Relaxed surfaces of CrSi2 (I4/mmm)

Miller indices refer to the conventional cell with roughly a = 3.0 Å, c = 7.5 Å. A slab's termination, or an adsorbate's site, needn't be the most stable one. Unless it was free, the lattice is the bulk crystal's, which may come from another functional.

A (110) slab (7 Cr and 14 Si atoms), relaxed in PBEsol:
21
Lattice="4.317 0 0 -2.1588 3.7385 0 0 0 27.2302" pbc="T T F"
Si 2.127 1.264 7.117
Si 0.031 2.474 7.117
Cr 0 0 7.252
Si 3.258 0.612 9.285
Cr 1.079 1.869 9.321
Si -1.099 3.127 9.285
Cr 0 0 11.468
Si 2.139 1.258 11.452
Si 0.02 2.481 11.452
Si 3.259 0.611 13.615
Cr 1.079 1.869 13.615
Si -1.101 3.128 13.615
Cr 0 0 15.762
Si 2.139 1.258 15.778
Si 0.02 2.481 15.778
Si 3.258 0.612 17.945
Cr 1.079 1.869 17.91
Si -1.099 3.127 17.945
Cr 0 0 19.978
Si 2.127 1.264 20.113
Si 0.031 2.474 20.113

A (101) slab (6 Cr and 12 Si atoms), relaxed in PBEsol:
18
Lattice="3.0524 0 0 -1.5262 4.0382 0 0 0 30.3153" pbc="T T F"
Si 1.526 0.432 7.225
Cr 1.526 2.823 8.167
Si 0 1.16 9.008
Si 0 3.421 9.956
Cr 1.526 1.714 10.944
Si 0 0.011 11.864
Si 0 2.275 12.79
Cr 1.526 0.572 13.75
Si 1.526 2.908 14.696
Si 0 1.132 15.62
Cr 0 3.467 16.565
Si 1.526 1.765 17.525
Si 1.526 4.029 18.451
Cr 0 2.326 19.372
Si 1.526 0.618 20.359
Si 1.526 2.88 21.307
Cr 0 1.216 22.148
Si 0 3.607 23.09

A (001) slab (4 Cr and 8 Si atoms), relaxed in PBEsol:
12
Lattice="3.0524 0 0 0 3.0524 0 0 0 27.9322" pbc="T T F"
Si 0 0 7.17
Cr 1.526 1.526 8.38
Si 0 0 9.579
Si 1.526 1.526 10.866
Cr 0 0 12.096
Si 1.526 1.526 13.311
Si 0 0 14.621
Cr 1.526 1.526 15.836
Si 0 0 17.066
Si 1.526 1.526 18.353
Cr 0 0 19.552
Si 1.526 1.526 20.762

A (103) slab (8 Cr and 16 Si atoms), relaxed in PBEsol:
24
Lattice="3.0524 0 0 -1.5262 5.9111 0 0 0 27.8379" pbc="T T F"
Si 0 3.049 7.149
Si 1.526 5.179 7.103
Cr 1.526 1.184 7.263
Si 0 0.749 9.068
Si 1.526 2.749 9.097
Cr 0 4.699 9.07
Si 1.526 0.397 11.04
Cr 0 2.351 11.039
Si 1.526 4.301 10.986
Si 1.526 1.951 12.932
Si 0 3.956 12.971
Cr 1.526 5.908 12.952
Si 0 1.597 14.906
Cr 1.526 3.552 14.885
Si 0 5.503 14.867
Cr 1.526 1.198 16.799
Si 0 3.152 16.798
Si 1.526 5.159 16.852
Si 0 0.799 18.741
Si 1.526 2.8 18.77
Cr 0 4.76 18.768
Cr 0 2.365 20.575
Si 1.526 0.499 20.688
Si 1.526 4.28 20.735
